Relaxed point defects in Cu2ZnSnS4 (I-42m)

Each is one defect in a periodic cell, named by the atoms that it adds and removes. Nearby atoms may have rearranged, and its site needn't be the most stable one. Unless it was free, the lattice is the bulk crystal's, which may come from another functional.

One S vacancy (Cu12S23Sn6Zn6, charge -2), loosely relaxed in r2SCAN:
47
Lattice="2.7025 -8.1074 -5.4257 2.7025 8.1074 -5.4257 8.1074 -2.7025 5.4257" pbc="T T T"
Cu 5.388 -2.823 -8.122
Cu 8.253 -0.253 -7.976
Cu 5.245 2.956 -7.777
S 6.752 -1.436 -6.901
S 4.042 1.341 -6.903
S 4.055 -4.058 -6.8
Zn 2.763 -2.73 -5.431
Zn 8.132 -2.688 -5.402
Sn 5.461 0.009 -5.409
Sn 5.421 5.412 -5.385
Sn 5.06 -5.691 -5.057
S 6.741 -3.978 -4.138
S 12.21 -4.076 -3.974
S 9.456 -1.406 -4.03
S 4.04 -1.337 -3.991
S 6.829 1.426 -3.97
S 4.021 3.974 -3.993
Cu 8.049 -5.337 -2.807
Cu 5.46 -2.689 -2.794
Cu 10.77 -2.727 -2.751
Cu 8.156 -0.03 -2.769
Cu 2.783 0.091 -2.685
Cu 5.381 2.698 -2.649
S 6.212 -6.375 -1.934
S 9.589 -9.554 -1.485
S 9.491 -4.147 -1.455
S 9.518 1.318 -1.464
S 6.746 4.09 -1.453
S 4.168 -3.968 -1.37
S 1.393 -1.274 -1.417
S 6.732 -1.292 -1.434
S 4.057 1.393 -1.332
Sn 8.031 -7.856 -0.218
Zn 10.555 5.133 -0.229
Zn 10.819 -0.022 -0.051
Zn 5.453 -5.432 -0.026
Sn 8.135 -2.715 -0.026
Zn 5.39 0.048 -0.044
Sn 8.067 2.65 0.002
S 6.801 -4.163 1.423
S 9.54 -1.31 1.412
S 9.664 -6.674 1.505
S 4.157 -1.338 1.455
S 6.705 1.291 1.479
Cu 8.216 -5.432 2.728
Cu 5.483 -2.734 2.71
Cu 8.168 0.013 2.736

One S vacancy (Cu12S23Sn6Zn6, charge -1, atomic moments summing to 0.7 μB), loosely relaxed in r2SCAN:
47
Lattice="2.7025 -8.1074 -5.4257 2.7025 8.1074 -5.4257 8.1074 -2.7025 5.4257" pbc="T T T"
Cu 5.413 -2.774 -8.136
Cu 8.367 -0.238 -7.87
Cu 5.17 2.994 -7.817
S 6.769 -1.398 -6.896
S 4.014 1.355 -6.902
S 4.083 -4.051 -6.811
Zn 2.782 -2.713 -5.479
Zn 8.055 -2.765 -5.426
Sn 5.439 0.019 -5.41
Sn 5.071 -5.73 -5.106
S 6.74 -4.058 -4.081
S 12.215 -4.046 -3.988
S 9.35 -1.46 -3.971
S 4.027 -1.36 -3.996
S 6.814 1.433 -3.972
S 4.019 3.998 -4.002
Cu 8.095 -5.357 -2.799
Cu 5.45 -2.702 -2.798
Cu 10.783 -2.735 -2.748
Cu 8.115 -0.002 -2.725
Cu 2.779 0.097 -2.713
Cu 5.387 2.723 -2.683
S 9.588 -9.511 -1.517
S 6.641 -6.59 -1.542
S 4.183 -4.068 -1.461
S 1.362 -1.248 -1.492
S 9.507 1.338 -1.467
S 6.745 4.112 -1.469
S 9.498 -4.116 -1.446
S 6.708 -1.305 -1.446
S 4.065 1.402 -1.375
Zn 10.549 5.121 -0.279
Zn 5.377 0.058 -0.065
Sn 8.087 -8.081 -0.025
Zn 5.416 -5.392 -0.005
Sn 2.716 -2.702 -0.029
Sn 8.126 -2.689 -0.03
Zn 10.82 0.01 -0.031
Sn 8.064 2.675 -0.008
S 6.74 -4.094 1.418
S 4.12 -1.288 1.417
S 9.532 -1.295 1.405
S 6.716 1.291 1.446
S 9.583 -6.645 1.455
Cu 8.152 -5.386 2.707
Cu 5.432 -2.678 2.683
Cu 8.191 0.041 2.707

One Sn vacancy (Cu12S24Sn5Zn6, charge -4), relaxed in r2SCAN:
47
Lattice="2.7025 -8.1074 -5.4257 2.7025 8.1074 -5.4257 8.1074 -2.7025 5.4257" pbc="T T T"
Zn 5.396 -0.002 -10.792
Cu 5.459 -2.658 -8.077
Cu 8.059 -0.044 -8.079
Cu 5.359 2.684 -8.06
S 3.996 -4.005 -6.87
S 6.72 -1.312 -6.823
S 4.087 1.327 -6.821
Zn 7.994 -2.571 -5.544
Zn 2.851 2.591 -5.512
Sn 5.402 -5.383 -5.427
Sn 10.769 0.022 -5.378
Sn 5.406 5.363 -5.42
Zn 2.809 -2.568 -5.334
Zn 7.971 2.583 -5.349
S 4.014 -6.777 -3.962
S 6.813 -4.002 -3.99
S 12.183 -4.028 -3.952
S 9.406 -1.433 -3.996
S 4.077 -1.321 -4.03
S 6.739 1.319 -4.032
S 3.997 4.006 -3.977
Cu 5.366 -2.66 -2.791
Cu 2.739 -0.054 -2.776
Cu 8.084 0.036 -2.799
Cu 5.444 2.651 -2.797
Cu 8.112 -5.406 -2.721
Cu 10.806 2.684 -2.703
Cu 8.1 5.387 -2.718
Cu 10.848 -2.647 -2.639
S 6.742 -1.325 -1.473
S 4.078 1.328 -1.469
S 9.477 -9.495 -1.409
S 6.717 -6.714 -1.449
S 4.117 -4.083 -1.439
S 9.492 -4.086 -1.44
S 1.3 -1.304 -1.404
S 9.511 1.278 -1.418
S 6.687 4.095 -1.431
Zn 5.403 -0.012 -0.068
Sn 8.131 2.724 -0.05
Sn 8.124 -2.688 0.009
S 9.523 -6.697 1.413
S 6.714 -4.107 1.419
S 4.105 -1.292 1.416
S 6.718 1.305 1.397
S 9.518 -1.296 1.456
Cu 8.1 -0.01 2.717

One Sn vacancy (Cu12S24Sn5Zn6, charge -3, atomic moments summing to 0.8 μB), relaxed in r2SCAN:
47
Lattice="2.7025 -8.1074 -5.4257 2.7025 8.1074 -5.4257 8.1074 -2.7025 5.4257" pbc="T T T"
Zn 5.4 0.004 -10.805
Cu 5.472 -2.664 -8.091
Cu 8.068 -0.057 -8.085
Cu 5.357 2.685 -8.069
S 3.994 -4.005 -6.868
S 6.738 -1.335 -6.849
S 4.083 1.336 -6.835
Zn 7.991 -2.585 -5.504
Zn 2.827 2.579 -5.49
Sn 5.408 -5.375 -5.431
Sn 10.783 0.025 -5.384
Sn 5.407 5.378 -5.424
Zn 2.809 -2.562 -5.333
Zn 7.986 2.583 -5.341
S 4.095 -1.308 -4.053
S 4.023 -6.775 -3.969
S 6.803 -4 -3.979
S 12.176 -4.035 -3.968
S 9.398 -1.413 -3.981
S 6.722 1.308 -4.048
S 4.006 3.996 -3.967
Cu 5.349 -2.653 -2.785
Cu 2.748 -0.068 -2.782
Cu 8.08 0.065 -2.794
Cu 5.456 2.645 -2.792
Cu 8.11 -5.404 -2.717
Cu 10.858 -2.624 -2.658
Cu 10.803 2.688 -2.709
Cu 8.1 5.381 -2.717
S 6.731 -1.318 -1.471
S 4.07 1.322 -1.463
S 9.476 -9.496 -1.412
S 6.717 -6.719 -1.443
S 4.114 -4.085 -1.424
S 9.494 -4.083 -1.444
S 1.3 -1.306 -1.409
S 9.517 1.283 -1.411
S 6.684 4.096 -1.426
Zn 5.399 -0.008 -0.061
Sn 8.12 -2.685 0
Sn 8.114 2.706 -0.044
S 9.526 -6.698 1.422
S 6.717 -4.1 1.419
S 4.107 -1.296 1.425
S 6.711 1.302 1.407
S 9.513 -1.308 1.458
Cu 8.102 -0.011 2.716

One interstitial S atom (Cu12S25Sn6Zn6, charge -2), loosely relaxed in r2SCAN:
49
Lattice="2.7025 -8.1074 -5.4257 2.7025 8.1074 -5.4257 8.1074 -2.7025 5.4257" pbc="T T T"
Cu 5.374 -2.737 -8.116
Cu 8.074 -0.001 -8.054
Cu 5.331 2.589 -8.082
S 3.966 -3.994 -6.834
S 6.749 -1.416 -6.837
S 3.984 1.264 -6.812
Sn 5.336 -5.419 -5.428
Zn 8.008 -2.755 -5.4
Zn 13.477 -2.75 -5.388
Sn 5.419 -0.028 -5.349
Sn 10.764 -0.022 -5.341
Sn 5.442 5.355 -5.315
Zn 2.771 2.447 -5.161
S 3.983 -6.836 -3.955
S 12.177 -4.11 -4.023
S 3.928 -1.453 -4.036
S 9.376 -1.497 -3.981
S 6.832 1.409 -3.966
S 6.713 -4.072 -3.947
S 4.002 3.974 -3.929
Cu 7.732 -0.407 -2.893
Cu 5.11 -2.959 -2.793
Cu 8.076 -5.445 -2.696
Cu 10.803 -2.821 -2.726
Cu 5.464 2.718 -2.681
Cu 8.126 5.389 -2.69
Cu 2.962 -0.087 -2.501
S 9.319 2.316 -2.205
S 6.207 -1.424 -1.574
S 9.473 -9.499 -1.364
S 6.695 -6.724 -1.365
S 9.395 -4.063 -1.448
S 6.65 4.161 -1.373
S 3.996 -4.25 -1.329
S 1.467 -1.273 -1.296
S 4.189 1.385 -1.32
S 8.955 0.025 -0.937
Zn 10.696 -5.343 -0.079
Sn 8.214 -2.225 -0.126
Sn 8.134 2.563 -0.143
Zn 5.544 -5.295 0.134
Zn 5.407 -0.029 0.069
S 6.897 -3.775 1.286
S 9.554 -6.737 1.443
S 4.08 -1.31 1.546
S 6.703 1.29 1.5
S 9.675 -1.417 1.874
Cu 8.529 -5.014 2.462
Cu 8.08 -0.047 2.737

One interstitial S atom (Cu12S25Sn6Zn6, charge -1, atomic moments summing to 0.7 μB), loosely relaxed in r2SCAN:
49
Lattice="2.7025 -8.1074 -5.4257 2.7025 8.1074 -5.4257 8.1074 -2.7025 5.4257" pbc="T T T"
Cu 5.388 -2.732 -8.11
Cu 8.08 -0.006 -8.078
Cu 5.338 2.597 -8.1
S 3.978 -4.002 -6.842
S 6.763 -1.409 -6.841
S 3.986 1.285 -6.816
Sn 5.348 -5.409 -5.418
Zn 8.028 -2.714 -5.387
Zn 13.491 -2.736 -5.405
Sn 5.409 -0.042 -5.384
Sn 10.775 -0.022 -5.377
Sn 5.443 5.366 -5.348
Zn 2.833 2.479 -5.153
S 3.989 -6.833 -3.963
S 6.737 -4.053 -3.952
S 12.201 -4.073 -3.99
S 9.401 -1.469 -3.96
S 3.947 -1.446 -4.024
S 6.794 1.385 -3.975
S 4.031 3.998 -3.918
Cu 7.743 -0.396 -2.897
Cu 5.155 -2.915 -2.777
Cu 8.06 -5.449 -2.702
Cu 10.796 -2.807 -2.7
Cu 5.453 2.706 -2.667
Cu 8.114 5.376 -2.707
Cu 2.918 -0.086 -2.519
S 9.305 2.134 -2.073
S 9.411 -4.104 -1.452
S 6.282 -1.427 -1.531
S 9.472 -9.513 -1.391
S 6.686 -6.733 -1.38
S 3.996 -4.23 -1.362
S 6.643 4.175 -1.391
S 1.418 -1.303 -1.336
S 4.161 1.369 -1.335
S 9.047 0.23 -0.915
Zn 10.726 -5.364 -0.066
Sn 8.207 -2.33 -0.108
Sn 8.065 2.692 -0.04
Zn 5.481 -5.343 0.097
Zn 5.404 -0.016 0.065
S 6.829 -3.878 1.31
S 9.55 -6.749 1.433
S 4.081 -1.309 1.52
S 6.702 1.293 1.5
S 9.656 -1.401 1.819
Cu 8.426 -5.094 2.461
Cu 8.089 -0.042 2.742

One interstitial Sn atom (Cu12S24Sn7Zn6, charge +4), loosely relaxed in r2SCAN:
49
Lattice="2.7025 -8.1074 -5.4257 2.7025 8.1074 -5.4257 8.1074 -2.7025 5.4257" pbc="T T T"
Cu 5.439 -2.629 -8.091
S 4.054 -4.027 -6.951
S 6.799 -1.317 -6.857
S 4.092 1.41 -6.886
Zn 2.768 -2.79 -5.473
Zn 2.758 -7.979 -5.426
Sn 5.404 -5.371 -5.447
Zn 8.073 -2.58 -5.413
Sn 5.417 0.002 -5.402
Zn 8.039 2.614 -5.387
Zn 3.08 2.788 -5.443
S 4.065 -6.751 -3.976
S 6.841 -4.005 -4.027
S 3.987 -1.41 -4.022
S 9.455 -1.379 -3.958
S 12.339 -3.874 -3.887
S 6.769 1.365 -3.9
S 4.051 4.095 -3.9
Cu 5.285 -2.852 -2.839
Cu 5.401 -8.061 -2.696
Cu 2.797 -5.378 -2.69
Cu 10.862 -2.651 -2.7
Cu 8.101 -0.046 -2.743
Cu 5.411 2.734 -2.716
Cu 8.107 5.426 -2.682
Cu 8.008 -5.327 -2.604
Cu 2.77 -0.153 -2.597
S 9.629 -4.168 -1.548
S 4.047 1.362 -1.526
S 6.617 4.204 -1.493
S 9.488 -9.473 -1.444
S 6.706 -6.707 -1.41
S 4.114 -4.08 -1.376
S 6.643 -1.548 -1.378
S 1.276 -1.321 -1.393
S 9.561 1.507 -1.34
Sn 8.124 -8.071 0.017
Sn 8.092 -3.201 0.006
Sn 2.733 -2.662 0.038
Zn 5.061 0.037 -0.01
Sn 8.12 -0.03 -0.045
Sn 8.129 3.195 0.028
S 6.699 1.458 1.337
S 9.57 -6.722 1.443
S 9.523 -1.518 1.375
S 4.085 -1.283 1.519
S 6.596 -4.207 1.567
Cu 8.232 -5.36 2.622
Cu 8.142 -0.052 2.714

One interstitial Sn atom (Cu12S24Sn7Zn6, charge +2), relaxed in r2SCAN:
49
Lattice="2.7025 -8.1074 -5.4257 2.7025 8.1074 -5.4257 8.1074 -2.7025 5.4257" pbc="T T T"
Cu 5.888 -2.13 -8.624
Cu 8.096 -0.098 -8.1
S 4.036 1.371 -6.887
S 6.805 -1.394 -6.76
S 4.017 -3.986 -6.198
Zn 8.132 -2.719 -5.379
Sn 5.366 0.009 -5.378
Sn 10.785 0.026 -5.385
Zn 8.07 2.67 -5.436
Sn 5.574 -5.51 -5.173
S 12.153 -3.854 -4.06
S 4.124 4.065 -4.094
S 9.413 -1.389 -3.962
S 6.765 1.414 -3.976
S 4.029 -6.846 -3.892
S 6.908 -4.002 -3.868
S 4.012 -1.323 -3.862
Cu 8.078 0.009 -2.764
Cu 2.709 -5.414 -2.719
Cu 5.421 -2.714 -2.738
Cu 10.777 -2.683 -2.666
Cu 2.663 0.035 -2.655
Cu 5.409 2.746 -2.719
Cu 10.732 2.724 -2.687
Cu 8.129 -5.467 -2.591
S 4.127 -4.118 -1.501
S 1.28 -1.307 -1.467
S 6.703 -1.295 -1.496
S 9.437 1.31 -1.481
S 4.051 1.393 -1.489
S 6.686 4.188 -1.521
S 9.459 -9.509 -1.398
S 6.687 -6.758 -1.427
S 9.536 -4.131 -1.419
Sn 8.003 -2.787 -0.106
Sn 2.814 -2.637 -0.128
Zn 5.343 -0.003 -0.132
Zn 10.83 -0.013 -0.133
Sn 8.06 2.788 -0.139
Zn 0.098 0.089 -0.042
Zn 10.629 -5.241 0.295
S 9.475 -1.438 1.335
S 6.582 1.36 1.343
S 6.672 -4.119 1.418
S 4.108 -1.257 1.395
S 9.423 -6.735 1.56
Cu 7.544 -0.509 2.18
Sn 9.479 1.322 2.22
Cu 5.438 -2.634 2.628

One interstitial Sn atom (Cu12S24Sn7Zn6, charge +1, atomic moments summing to 0.8 μB), loosely relaxed in r2SCAN:
49
Lattice="2.7025 -8.1074 -5.4257 2.7025 8.1074 -5.4257 8.1074 -2.7025 5.4257" pbc="T T T"
Cu 5.946 -2.16 -8.553
Cu 8.112 -0.072 -8.105
S 4.034 1.402 -6.856
S 6.845 -1.348 -6.72
S 4.059 -3.939 -6.344
Zn 2.82 -8.047 -5.405
Zn 8.168 -2.717 -5.387
Sn 5.359 0.02 -5.375
Sn 10.796 0.007 -5.367
Zn 8.062 2.674 -5.419
Sn 5.559 -5.455 -5.229
S 4.077 4.044 -4.094
S 6.764 1.41 -3.966
S 4.069 -6.801 -3.899
S 6.929 -4.006 -3.88
S 12.275 -3.794 -3.936
S 9.432 -1.413 -3.946
S 4.013 -1.338 -3.877
Cu 5.428 -2.726 -2.751
Cu 8.078 -0.006 -2.771
Cu 2.711 -5.413 -2.714
Cu 2.673 0.027 -2.662
Cu 5.392 2.733 -2.735
Cu 10.749 2.732 -2.7
Cu 8.117 -5.475 -2.569
Cu 10.801 -2.685 -2.636
S 6.606 4.262 -1.619
S 4.128 -4.113 -1.491
S 1.285 -1.301 -1.463
S 6.703 -1.309 -1.501
S 9.452 1.296 -1.545
S 4.053 1.386 -1.488
S 6.686 -6.76 -1.38
S 9.54 -4.135 -1.422
S 9.46 -9.562 -1.342
Zn 10.768 0.01 -0.157
Sn 7.99 2.831 -0.158
Sn 8.015 -2.786 -0.105
Sn 2.776 -2.666 -0.116
Zn 5.34 -0.018 -0.126
Zn 10.681 -5.278 0.236
S 9.474 -1.444 1.347
S 6.673 -4.113 1.422
S 4.077 -1.268 1.372
S 9.453 -6.727 1.537
S 6.476 1.209 1.457
Sn 9.366 1.417 2.075
Cu 7.558 -0.573 2.242
Cu 5.434 -2.62 2.615

S in place of one Cu atom (Cu11S25Sn6Zn6, charge +1), loosely relaxed in r2SCAN:
48
Lattice="2.7025 -8.1074 -5.4257 2.7025 8.1074 -5.4257 8.1074 -2.7025 5.4257" pbc="T T T"
Cu 5.394 -2.708 -8.127
Cu 8.092 -0.088 -8.098
S 3.981 -4.029 -6.89
S 6.764 -1.419 -6.811
S 3.969 1.327 -6.762
Sn 5.441 -5.351 -5.469
Zn 2.778 -2.567 -5.537
Sn 10.713 -0.09 -5.463
Zn 8.097 -2.737 -5.397
Sn 5.385 0.009 -5.377
Zn 2.698 2.641 -5.376
Zn 8.099 2.645 -5.386
Sn 5.348 5.389 -5.357
S 4.136 -6.976 -4.124
S 12.195 -4.016 -3.962
S 6.782 -4.013 -3.94
S 4.022 -1.423 -3.948
S 9.405 -1.43 -3.941
S 6.815 1.376 -3.946
S 3.99 3.983 -3.937
S 2.978 -5.003 -3.375
Cu 8.08 -5.424 -2.712
Cu 10.816 -2.71 -2.665
Cu 5.473 -2.647 -2.654
Cu 2.715 -0.01 -2.713
Cu 8.139 -0.004 -2.695
Cu 5.416 2.693 -2.702
Cu 10.759 2.706 -2.664
Cu 8.103 5.375 -2.693
S 9.439 -4.071 -1.471
S 1.329 -1.349 -1.457
S 4.097 1.31 -1.455
S 9.477 -9.505 -1.443
S 6.693 -6.735 -1.448
S 6.746 -1.269 -1.399
S 9.507 1.286 -1.394
S 6.712 4.075 -1.417
S 4.212 -3.956 -1.309
Zn 10.742 5.311 -0.063
Sn 8.104 -2.691 0.026
Zn 5.385 0.02 0.004
Sn 8.101 2.683 0.026
S 9.412 -6.562 1.289
S 6.708 -4.125 1.447
S 4.094 -1.327 1.457
S 9.477 -1.329 1.502
S 6.691 1.301 1.459
Cu 8.069 -0.013 2.715

S in place of one Zn atom (Cu12S25Sn6Zn5, charge +2), loosely relaxed in r2SCAN:
48
Lattice="2.7025 -8.1074 -5.4257 2.7025 8.1074 -5.4257 8.1074 -2.7025 5.4257" pbc="T T T"
Cu 5.446 -2.718 -8.061
S 4.01 -4.031 -6.863
S 6.827 -1.362 -6.852
S 4.047 1.444 -6.853
Sn 5.401 -5.426 -5.406
Zn 2.71 -2.718 -5.416
Zn 8.115 -2.706 -5.418
Sn 5.423 0.025 -5.421
S 13.088 -3.175 -5.215
S 6.809 -4.003 -3.991
S 4.038 -1.388 -4.001
S 9.444 -1.4 -3.996
S 6.808 1.406 -3.979
S 3.997 4.046 -4.001
S 4.105 -6.704 -3.855
S 12.05 -4.149 -3.82
Cu 2.742 0.02 -2.77
Cu 5.423 -8.024 -2.701
Cu 2.795 -5.373 -2.701
Cu 8.107 -5.35 -2.707
Cu 5.438 -2.697 -2.726
Cu 8.124 -0.001 -2.734
Cu 5.389 2.723 -2.738
Cu 10.789 -2.634 -2.627
S 9.444 -9.398 -1.579
S 1.449 -1.369 -1.612
S 6.729 -1.302 -1.453
S 4.099 1.323 -1.454
S 9.514 1.332 -1.474
S 6.714 4.117 -1.478
S 6.745 -6.677 -1.429
S 4.148 -4.075 -1.435
S 9.515 -4.092 -1.429
Sn 7.978 2.59 -0.078
Sn 8.128 -8.114 -0.018
Zn 5.423 -5.394 0.009
Sn 2.693 -2.691 -0.037
Sn 8.105 -2.69 0.002
Zn 5.364 -0.038 -0.023
Zn 10.801 0.031 -0.013
S 9.508 -6.732 1.434
S 6.726 -4.083 1.444
S 4.058 -1.315 1.424
S 9.514 -1.281 1.41
S 6.643 1.277 1.447
Cu 8.152 -5.379 2.697
Cu 5.433 -2.64 2.694
Cu 8.081 0.014 2.665

S in place of one Zn atom (Cu12S25Sn6Zn5, charge +1, atomic moments summing to 0.8 μB), loosely relaxed in r2SCAN:
48
Lattice="2.7025 -8.1074 -5.4257 2.7025 8.1074 -5.4257 8.1074 -2.7025 5.4257" pbc="T T T"
Cu 5.45 -2.72 -8.056
S 6.826 -1.351 -6.858
S 4.023 -4.026 -6.845
S 4.048 1.439 -6.849
Sn 5.434 -5.398 -5.384
Zn 2.724 -2.69 -5.422
Zn 8.128 -2.686 -5.428
Sn 5.434 0.032 -5.412
S 6.844 -3.975 -3.982
S 4.045 -1.38 -3.992
S 9.441 -1.383 -3.988
S 6.819 1.421 -3.971
S 4.003 4.041 -3.996
S 4.089 -6.714 -3.912
S 12.045 -4.147 -3.804
Cu 5.418 -8.043 -2.738
Cu 2.774 -5.385 -2.716
Cu 8.11 -5.383 -2.712
Cu 5.442 -2.692 -2.72
Cu 2.752 0.027 -2.736
Cu 8.131 0.014 -2.716
Cu 5.412 2.743 -2.726
Cu 10.78 -2.631 -2.615
S 1.438 -1.384 -1.595
S 9.417 -9.43 -1.548
S 6.735 -6.696 -1.438
S 4.143 -4.08 -1.447
S 9.495 -4.085 -1.424
S 6.733 -1.296 -1.447
S 4.108 1.348 -1.447
S 9.505 1.349 -1.448
S 6.733 4.108 -1.444
Sn 8.124 -8.093 -0.012
Zn 5.425 -5.394 -0.003
Sn 2.705 -2.703 -0.038
Sn 8.105 -2.681 0.012
Zn 5.372 -0.016 -0.027
Zn 10.804 0.032 -0.007
Sn 8.004 2.616 -0.02
S 10.257 4.829 -0.021
S 9.525 -6.723 1.427
S 6.716 -4.086 1.445
S 4.066 -1.307 1.412
S 9.522 -1.288 1.428
S 6.657 1.251 1.465
Cu 8.14 -5.401 2.665
Cu 5.388 -2.657 2.66
Cu 8.1 -0.005 2.718

S in place of one Sn atom (Cu12S25Sn5Zn6, charge +1, atomic moments summing to 0.8 μB), loosely relaxed in r2SCAN:
48
Lattice="2.7025 -8.1074 -5.4257 2.7025 8.1074 -5.4257 8.1074 -2.7025 5.4257" pbc="T T T"
Cu 5.48 -2.705 -8.134
Cu 8.118 -0.061 -8.134
Cu 5.416 2.609 -8.057
S 6.848 -1.429 -6.956
S 4.015 -4.004 -6.869
S 4.055 1.213 -6.758
S 5.175 -0.012 -5.483
Sn 5.393 -5.376 -5.412
Zn 8.079 -2.66 -5.433
Sn 10.819 0 -5.412
Zn 8.061 2.674 -5.417
S 4.034 -6.822 -3.989
S 6.78 -3.983 -3.974
S 12.232 -4.038 -4
S 9.455 -1.413 -3.956
S 3.987 -1.256 -4.048
S 4.037 3.981 -4.004
S 6.836 1.44 -3.903
Cu 5.32 -2.62 -2.817
Cu 8.093 0.041 -2.76
Cu 8.08 -5.406 -2.722
Cu 10.837 -2.758 -2.688
Cu 2.702 0.039 -2.709
Cu 5.481 2.69 -2.71
S 4.084 -4.063 -1.469
S 1.324 -1.312 -1.464
S 6.701 -1.311 -1.453
S 9.516 1.3 -1.45
S 9.496 -9.488 -1.439
S 6.72 -6.729 -1.427
S 9.468 -4.111 -1.424
S 4.083 1.355 -1.427
S 6.731 4.119 -1.432
Zn 10.805 -5.412 0.006
Sn 2.706 -2.685 -0.005
Sn 8.069 -2.708 -0.001
Zn 0.008 0.007 -0.018
Zn 5.406 0.022 -0.018
Zn 10.771 0.001 0.038
Sn 8.103 2.698 -0.012
S 6.714 -4.118 1.444
S 4.127 -1.316 1.436
S 9.463 -1.307 1.442
S 6.704 1.324 1.438
S 9.539 -6.768 1.492
Cu 8.123 -5.416 2.703
Cu 5.438 -2.71 2.711
Cu 8.091 0.017 2.712

Cu in place of one S atom (Cu13S23Sn6Zn6, charge -1), loosely relaxed in r2SCAN:
48
Lattice="2.7025 -8.1074 -5.4257 2.7025 8.1074 -5.4257 8.1074 -2.7025 5.4257" pbc="T T T"
S 4.897 -0.55 -9.075
Cu 5.457 -2.601 -8.1
Cu 8.288 -0.241 -7.88
Cu 5.15 2.887 -7.875
S 4.064 -4.018 -6.892
S 6.852 -1.44 -6.653
S 3.95 1.427 -6.682
Zn 8.142 -2.882 -5.361
Sn 10.767 -0.109 -5.418
Zn 8.068 2.66 -5.396
Sn 5.303 5.364 -5.419
Sn 5.403 0.001 -5.342
Sn 5.181 -5.586 -5.237
S 6.739 -4.1 -3.977
S 3.97 -1.431 -4
S 9.438 -1.49 -3.933
S 6.778 1.395 -3.912
S 3.938 4.024 -3.937
Cu 3.709 -7.079 -3.817
Cu 8.108 -5.45 -2.761
Cu 5.372 -2.754 -2.769
Cu 2.707 0.022 -2.751
Cu 10.729 2.579 -2.765
Cu 7.988 5.35 -2.785
Cu 10.946 -2.712 -2.717
Cu 8.093 -0.064 -2.713
Cu 5.341 2.701 -2.662
S 9.421 -9.483 -1.582
S 1.316 -1.408 -1.599
S 9.52 -4.107 -1.518
S 6.663 -1.368 -1.475
S 6.721 -6.722 -1.408
S 4.082 -4.096 -1.418
S 3.989 1.343 -1.427
S 9.416 1.272 -1.441
S 6.691 4.043 -1.44
Zn 10.589 5.179 -0.408
Zn 10.83 -5.436 -0.098
Sn 8.109 -2.718 -0.056
Zn 5.358 0.033 -0.091
Zn 10.679 0.082 0.042
Sn 8.224 2.83 0.27
S 9.51 -6.781 1.365
S 6.703 -4.114 1.406
S 4.005 -1.299 1.36
S 9.451 -1.338 1.446
S 6.607 1.205 1.399
Cu 8.119 0.061 2.667

Cu in place of one S atom (Cu13S23Sn6Zn6, charge -3), loosely relaxed in r2SCAN:
48
Lattice="2.7025 -8.1074 -5.4257 2.7025 8.1074 -5.4257 8.1074 -2.7025 5.4257" pbc="T T T"
S 5.07 -0.44 -9.017
Cu 5.447 -2.583 -8.187
Cu 8.285 -0.583 -7.837
Cu 5.088 2.868 -7.763
S 4.022 -3.954 -6.985
S 6.839 -1.624 -6.567
S 3.931 1.369 -6.623
Zn 7.989 2.628 -5.543
Sn 5.279 5.443 -5.407
Sn 5.092 -5.57 -5.343
Sn 5.461 -0.041 -5.338
Zn 8.281 -2.888 -5.247
S 6.68 -4.054 -4.083
S 3.951 -1.408 -4.017
S 9.543 -1.514 -3.903
S 6.834 1.378 -3.918
S 3.988 4.015 -3.929
Cu 4.007 -6.967 -3.468
Cu 7.87 -5.526 -2.776
Cu 5.364 -2.731 -2.789
Cu 2.685 0.026 -2.754
Cu 10.805 2.546 -2.756
Cu 8.13 5.227 -2.752
Cu 11.004 -2.793 -2.732
Cu 8.181 -0.084 -2.723
Cu 5.416 2.697 -2.644
S 5.842 -6.523 -2.097
S 9.456 -9.535 -1.555
S 9.433 -4.205 -1.542
S 6.67 -1.358 -1.465
S 1.28 -1.328 -1.537
S 3.999 -3.98 -1.411
S 4.02 1.334 -1.449
S 9.437 1.299 -1.388
S 6.778 3.994 -1.374
Sn 7.917 -7.957 -0.179
Zn 10.796 -5.478 -0.065
Sn 8.103 -2.759 -0.078
Zn 5.365 0.044 -0.063
Zn 10.695 0.072 0.07
Sn 8.295 2.855 0.387
S 6.727 -4.256 1.312
S 9.617 -6.791 1.433
S 4.131 -1.417 1.396
S 9.408 -1.338 1.437
S 6.567 1.259 1.43
Cu 8.046 0.057 2.691
Zn 8.149 -2.562 5.162

Cu in place of one S atom (Cu13S23Sn6Zn6, charge -2, atomic moments summing to 0.7 μB), loosely relaxed in r2SCAN:
48
Lattice="2.7025 -8.1074 -5.4257 2.7025 8.1074 -5.4257 8.1074 -2.7025 5.4257" pbc="T T T"
S 4.887 -0.557 -9.065
Cu 5.459 -2.607 -8.098
Cu 8.243 -0.233 -7.915
Cu 5.164 2.855 -7.878
S 4.06 -4.014 -6.887
S 3.95 1.421 -6.675
S 6.855 -1.45 -6.648
Sn 10.762 -0.081 -5.458
Sn 5.321 5.368 -5.455
Zn 8.068 2.653 -5.413
Zn 8.165 -2.876 -5.347
Sn 5.419 0.004 -5.34
Sn 5.161 -5.6 -5.233
S 6.733 -4.097 -4.011
S 3.986 -1.42 -3.992
S 9.407 -1.526 -3.896
S 6.782 1.402 -3.905
S 3.935 4.028 -3.941
Cu 3.701 -7.076 -3.782
Cu 8.093 -5.444 -2.76
Cu 5.374 -2.768 -2.765
Cu 2.707 0.029 -2.754
Cu 7.999 5.344 -2.788
Cu 10.938 -2.723 -2.703
Cu 8.088 -0.068 -2.707
Cu 10.744 2.594 -2.75
Cu 5.331 2.705 -2.672
S 1.3 -1.361 -1.597
S 6.609 -6.666 -1.499
S 9.523 -4.129 -1.501
S 6.652 -1.373 -1.458
S 4.106 -4.139 -1.44
S 3.994 1.339 -1.417
S 9.413 1.284 -1.445
S 6.693 4.038 -1.446
Zn 10.615 5.208 -0.385
Zn 10.833 -5.451 -0.063
Sn 8.105 -2.732 -0.053
Zn 5.348 0.025 -0.064
Zn 10.683 0.096 0.037
Sn 8.227 2.843 0.274
S 9.553 -6.732 1.426
S 6.7 -4.135 1.395
S 4.017 -1.304 1.385
S 9.459 -1.333 1.423
S 6.611 1.219 1.4
Cu 8.123 0.063 2.661
S 6.786 -1.434 3.798
